Relaxed structures: P42/mnm IrO2(100) on P-6m2 ZrTe(10-11)

4 cells of IrO2(100) on 3 of ZrTe(10-11), with [01-1] along [2-1-1-3]; the film is strained by +3.7% and −1.7% in the plane and −1.5% along its normal. The learned potential PET-MAD placed the film on the substrate, for up to three pairs of terminations. DFT then relaxed up to 6 Å on each side of the interface, with the rest of the substrate held and the rest of the film rigid, and the same atoms of each slab alone.

The interface (24 Ir, 48 O, 15 Te and 15 Zr atoms), relaxed in r2SCAN+rVV10:
102
Lattice="1.8927 5.0745 0 -9.4635 5.0745 0 0 0 40.32" pbc="T T F"
Te -5.681 3.917 7.411
Te -1.895 3.917 7.411
Te -7.573 8.992 7.411
Zr 0 1.85 8.162
Zr -5.678 6.924 8.162
Zr -1.893 6.924 8.162
Te -7.57 5.954 10.085
Te -3.785 5.954 10.085
Te 0.001 5.954 10.085
Zr -5.677 3.757 10.397
Zr -1.892 3.757 10.397
Zr -7.57 8.832 10.397
Te -3.785 3.023 12.559
Te 0 3.023 12.559
Te -5.678 8.098 12.559
Zr -7.571 5.913 12.976
Zr -3.785 5.913 12.976
Zr 0 5.913 12.976
Te -0.018 0.176 15.088
Te -5.707 5.195 15.096
Te -1.902 5.242 15.111
Zr -0.027 3.029 15.436
Zr -5.727 8.038 15.417
Zr -3.832 3.004 15.517
Te -7.637 7.624 17.51
Te -3.958 7.428 17.57
Te -1.881 2.817 17.739
Zr -1.853 5.832 18.746
Zr -9.051 4.938 19.618
O -7.016 6.297 20.107
O 0.683 3.901 20.152
O -4.968 3.981 20.151
Zr -5.003 6.027 20.345
O -0.973 6.529 20.356
Ir -6.909 4.365 20.834
Ir -8.681 7.121 20.972
Ir -2.762 7.164 20.979
Ir -0.973 4.626 21.08
O -8.588 5.2 21.683
O -4.661 7.684 21.678
O -0.867 2.805 21.754
O -2.614 5.387 21.908
O -5.37 5.419 22.394
O 0.19 5.391 22.545
O -7.347 7.899 22.509
O -3.549 2.92 22.565
Ir -1.883 2.139 23.312
Ir -3.741 4.687 23.348
Ir -5.691 7.182 23.349
Ir -7.61 9.684 23.334
O -0.211 1.362 24.133
O -2.084 3.916 24.175
O -4.003 6.473 24.16
O -5.915 8.99 24.156
O -4.954 3.924 24.685
O 0.717 3.901 24.733
O -6.857 6.447 24.719
O -1.153 6.461 24.715
Ir -6.627 4.664 25.527
Ir -0.937 4.671 25.544
Ir -8.523 7.193 25.532
Ir -2.831 7.215 25.528
O -0.706 2.892 26.378
O -8.277 5.429 26.378
O -2.599 5.429 26.378
O -4.492 7.966 26.378
O -3.543 2.891 26.89
O -5.435 5.428 26.89
O 0.243 5.428 26.89
O -7.328 7.965 26.89
Ir -1.887 2.123 27.738
Ir -3.78 4.66 27.738
Ir -5.672 7.197 27.738
Ir -7.565 9.735 27.738
O -0.24 1.351 28.611
O -2.133 3.888 28.611
O -4.025 6.426 28.611
O -5.918 8.963 28.611
O -4.981 3.889 29.077
O 0.697 3.889 29.077
O -6.874 6.426 29.077
O -1.196 6.426 29.077
Ir -6.624 4.662 29.955
Ir -0.946 4.662 29.955
Ir -8.517 7.2 29.955
Ir -2.839 7.2 29.955
O -0.674 2.914 30.858
O -8.245 5.452 30.858
O -2.567 5.452 30.858
O -4.459 7.989 30.858
O -3.562 2.904 31.295
O -5.454 5.442 31.295
O 0.224 5.442 31.295
O -7.347 7.979 31.295
Ir -1.882 2.171 32.151
Ir -3.774 4.708 32.151
Ir -5.667 7.245 32.151
Ir -7.56 9.782 32.151
O -0.51 1.202 33.16
O -2.403 3.739 33.16
O -4.296 6.277 33.16
O -6.188 8.814 33.16

The strained slab of P42/mnm IrO2(100) alone (24 Ir and 48 O atoms), relaxed in r2SCAN+rVV10:
72
Lattice="1.8927 5.0745 0 -9.4635 5.0745 0 0 0 26.88" pbc="T T F"
O -5.253 4.029 7.023
O 0.425 4.029 7.023
O -7.146 6.567 7.024
O -1.467 6.567 7.023
Ir 0.806 2.361 7.941
Ir -6.765 4.898 7.942
Ir -1.087 4.898 7.941
Ir -2.979 7.435 7.941
O -0.901 3.066 8.739
O -8.472 5.604 8.738
O -2.794 5.603 8.739
O -4.686 8.14 8.739
O -3.698 3.058 9.296
O -5.591 5.595 9.297
O 0.087 5.595 9.296
O -7.484 8.133 9.296
Ir -2.035 2.308 10.128
Ir -3.928 4.845 10.128
Ir 1.751 4.845 10.128
Ir -5.82 7.382 10.128
O -0.382 1.545 10.981
O -2.275 4.082 10.981
O -4.167 6.62 10.981
O -6.06 9.157 10.982
O -5.117 4.073 11.493
O 0.561 4.073 11.493
O -7.01 6.61 11.493
O -1.332 6.61 11.494
Ir 0.804 2.302 12.344
Ir -6.767 4.84 12.344
Ir -1.089 4.84 12.344
Ir -2.982 7.377 12.344
O -0.851 3.063 13.186
O -8.421 5.601 13.186
O -2.743 5.601 13.186
O -4.636 8.138 13.186
O -3.687 3.063 13.698
O -5.58 5.6 13.698
O 0.098 5.6 13.698
O -7.472 8.137 13.698
Ir -2.031 2.295 14.545
Ir -3.924 4.832 14.545
Ir 1.754 4.832 14.545
Ir -5.817 7.369 14.545
O -0.384 1.523 15.418
O -2.277 4.06 15.418
O -4.17 6.598 15.418
O -6.062 9.135 15.418
O -5.125 4.061 15.884
O 0.553 4.061 15.884
O -7.018 6.598 15.884
O -1.34 6.598 15.884
Ir 0.802 2.297 16.762
Ir -6.768 4.835 16.762
Ir -1.09 4.834 16.762
Ir -2.983 7.372 16.762
O -0.818 3.087 17.666
O -8.389 5.624 17.666
O -2.711 5.624 17.666
O -4.604 8.161 17.666
O -3.706 3.076 18.103
O -5.599 5.614 18.103
O 0.079 5.614 18.103
O -7.491 8.151 18.103
Ir -2.026 2.342 18.958
Ir -3.919 4.88 18.958
Ir 1.759 4.88 18.958
Ir -5.811 7.417 18.958
O -0.655 1.374 19.968
O -2.547 3.911 19.968
O -4.44 6.449 19.968
O -6.333 8.986 19.968
